Relaxed surfaces of HgSe2Lu2S2 (R-3m)

Miller indices refer to the conventional cell with roughly a = 4.0 Å, c = 41.1 Å. A slab's termination, or an adsorbate's site, needn't be the most stable one. Unless it was free, the lattice is the bulk crystal's, which may come from another functional.

A (0001) slab (1 Hg, 2 Lu, 2 S and 2 Se atoms), relaxed in r2SCAN+rVV10 with the first atom held:
7
Lattice="4.017 0 0 -2.0085 3.4788 0 0 0 25.8243" pbc="T T F"
Hg 0 2.319 12.912
S 0 0 7.62
Lu 2.008 1.16 8.772
Se 0 2.319 10.483
Se 0 2.319 15.341
Lu 0 0 17.052
S 2.008 1.16 18.204

A (0001) slab (2 Hg, 4 Lu, 4 S and 4 Se atoms), relaxed in r2SCAN+rVV10 with the first 8 atoms held:
14
Lattice="4.017 0 0 -2.0085 3.4788 0 0 0 39.516" pbc="T T F"
Hg 0 2.319 12.912
Se 0 2.319 15.342
Lu 0 0 17.051
S 2.008 1.16 18.204
S 0 2.319 21.312
Lu 0 0 22.465
Se 2.008 1.16 24.174
Hg 2.008 1.16 26.604
S 0 0 7.62
Lu 2.008 1.16 8.772
Se 0 2.319 10.483
Se 2.008 1.16 29.033
Lu 0 2.319 30.744
S 0 0 31.896
